Crystal record: Sr2Y2CP2 (P-6m2)

The formula and the starting structure were drawn at random, so another structure may well be more stable.

Structure relaxed by PBEsol in the program Quantum ESPRESSO. Also run on that structure: r2SCAN (VASP). Relaxed separately: the machine-learned potential PET-MAD-S 1.6 and PBE (GPAW).

Computing times, on virtual CPUs of a shared server
Method | k-points | One run
PBEsol (Quantum ESPRESSO) | 11×11×3 | 4.6 min on 4 CPUs
PBE (GPAW) | 11×11×3 | not given
r2SCAN (VASP) | 11×11×3 | not given
PET-MAD-S 1.6 | n/a | under 1 s on 1 CPU
One run is the wall time to compute the 7-atom cell from scratch, at fixed geometry with those k-points, plus any analysis of its bands, orbitals and charges, which differs between methods.

The density of states is a broadened average over interpolated bands, and can be 20% or more from the value at the Fermi level itself. The formation energy's elemental references include diamond-cubic C and orthorhombic P.

data_Sr2Y2CP2
_symmetry_space_group_name_H-M 'P-6m2'
_symmetry_Int_Tables_number 187
_cell_length_a 4.132
_cell_length_b 4.132
_cell_length_c 12.41
_cell_angle_alpha 90
_cell_angle_beta 90
_cell_angle_gamma 120
loop_
_atom_site_label
_atom_site_fract_x
_atom_site_fract_y
_atom_site_fract_z
C1 0.6667 0.3333 0
P1 0.3333 0.6667 0.3672
Sr1 0.6667 0.3333 0.2256
Y1 0.3333 0.6667 0
Y2 0.6667 0.3333 0.5

Formation energy (eV/atom): PBEsol gives −0.537, PET-MAD-S 1.6 gives −0.713, PBE gives −0.561
Volume per atom (Å³): PBEsol gives 26.21, PET-MAD-S 1.6 gives 27.16, PBE gives 27.20
Bulk modulus (GPa): PET-MAD-S 1.6 gives 55
Density of states at E_F (states/eV per atom): PBEsol gives 0.20, r2SCAN gives 0.13, PBE gives 0.21
Shear modulus (GPa): PET-MAD-S 1.6 gives 24
Highest phonon at Γ (cm⁻¹): PET-MAD-S 1.6 gives 416

It has no band gap in PBEsol, and the states at the Fermi level are mainly C p and Y d.

At 0 K, local-orbital PBEsol in the program SIESTA finds no imaginary vibration at the zone centre.